Relaxed surfaces of Mg2CoIr5B2 (P4/mbm)

Miller indices refer to the conventional cell with roughly a = 9.4 Å, c = 2.9 Å. A slab's termination, or an adsorbate's site, needn't be the most stable one. Unless it was free, the lattice is the bulk crystal's, which may come from another functional.

A (100) slab (8 B, 4 Co, 20 Ir and 8 Mg atoms), relaxed in RPBE with the first 16 atoms held:
40
Lattice="5.8666 0 0 0 9.5013 0 0 0 23.3408" pbc="T T F"
Mg 0 1.68 10.04
Mg 2.933 1.68 10.04
Ir 1.467 4.08 10.405
Ir 4.4 4.08 10.405
Ir 1.467 8.831 11.066
Ir 4.4 8.831 11.066
Mg 0 6.431 11.43
Mg 2.933 6.431 11.43
B 0 3.551 11.911
B 2.933 3.551 11.911
Ir 1.467 2.045 12.44
Ir 4.4 2.045 12.44
Co 0 0 13.11
Co 2.933 0 13.11
Ir 1.467 4.751 13.11
Ir 4.4 4.751 13.11
B 0 1.347 7.599
B 2.933 1.347 7.599
Ir 1.467 2.761 7.885
Ir 4.4 2.761 7.885
Co 0 4.855 8.323
Co 2.933 4.855 8.323
Ir 1.467 9.465 8.295
Ir 4.4 9.465 8.295
Ir 1.467 6.771 9.134
Ir 4.4 6.771 9.134
B 0 8.281 9.505
B 2.933 8.281 9.505
Ir 1.467 7.453 13.551
Ir 4.4 7.453 13.551
B 0 5.978 14.311
B 2.933 5.978 14.311
Mg 0 3.121 14.917
Mg 2.933 3.121 14.917
Ir 1.467 0.757 14.997
Ir 4.4 0.757 14.997
Ir 1.467 5.661 15.773
Ir 4.4 5.661 15.773
Mg 0 8.103 15.934
Mg 2.933 8.103 15.934

A (100) slab (8 B, 4 Co, 20 Ir and 8 Mg atoms), relaxed in RPBE with the first 24 atoms held:
40
Lattice="5.8666 0 0 0 9.5013 0 0 0 23.3408" pbc="T T F"
B 0 1.347 6.349
B 2.933 1.347 6.349
Ir 1.467 2.761 6.635
Ir 4.4 2.761 6.635
Ir 1.467 9.465 7.045
Ir 4.4 9.465 7.045
Co 0 4.855 7.073
Co 2.933 4.855 7.073
Ir 1.467 6.771 7.884
Ir 4.4 6.771 7.884
B 0 8.281 8.255
B 2.933 8.281 8.255
Mg 0 1.68 8.79
Mg 2.933 1.68 8.79
Ir 1.467 4.08 9.155
Ir 4.4 4.08 9.155
Ir 1.467 8.831 9.816
Ir 4.4 8.831 9.816
Mg 0 6.431 10.18
Mg 2.933 6.431 10.18
B 0 3.551 10.661
B 2.933 3.551 10.661
Ir 1.467 2.045 11.19
Ir 4.4 2.045 11.19
Ir 1.467 4.744 11.855
Ir 4.4 4.744 11.855
Co 0 0.062 11.964
Co 2.933 0.062 11.964
Ir 1.467 7.471 12.277
Ir 4.4 7.471 12.277
B 0 6.003 13.044
B 2.933 6.003 13.044
Mg 0 3.157 13.688
Mg 2.933 3.157 13.688
Ir 1.467 0.801 13.826
Ir 4.4 0.801 13.826
Ir 1.467 5.676 14.508
Ir 4.4 5.676 14.508
Mg 0 8.111 14.683
Mg 2.933 8.111 14.683

A (100) slab with S added as an adsorbate (8 B, 4 Co, 20 Ir, 8 Mg and 1 S atoms, net moment 0.2 μB), relaxed in RPBE with the first 24 atoms held:
41
Lattice="5.8666 0 0 0 9.5013 0 0 0 23.3408" pbc="T T F"
B 0 1.347 6.349
B 2.933 1.347 6.349
Ir 1.467 2.761 6.635
Ir 4.4 2.761 6.635
Ir 1.467 9.465 7.045
Ir 4.4 9.465 7.045
Co 0 4.855 7.073
Co 2.933 4.855 7.073
Ir 1.467 6.771 7.884
Ir 4.4 6.771 7.884
B 0 8.281 8.255
B 2.933 8.281 8.255
Mg 0 1.68 8.79
Mg 2.933 1.68 8.79
Ir 1.467 4.08 9.155
Ir 4.4 4.08 9.155
Ir 1.467 8.831 9.816
Ir 4.4 8.831 9.816
Mg 0 6.431 10.18
Mg 2.933 6.431 10.18
B 0 3.551 10.661
B 2.933 3.551 10.661
Ir 1.467 2.045 11.19
Ir 4.4 2.045 11.19
Co 2.933 0.021 11.835
Ir 1.483 4.73 11.893
Ir 4.383 4.73 11.893
Co 0 0.065 12.019
Ir 1.481 7.441 12.308
Ir 4.385 7.441 12.308
B 0 6.002 12.963
B 2.933 5.973 13.12
Mg 0 2.959 13.531
Ir 1.637 0.779 13.794
Ir 4.229 0.779 13.794
Mg 2.933 3.29 13.904
Ir 1.342 5.682 14.559
Ir 4.524 5.682 14.559
Mg 0 8.262 14.601
Mg 2.933 7.987 14.726
S 0 5.4 16.407
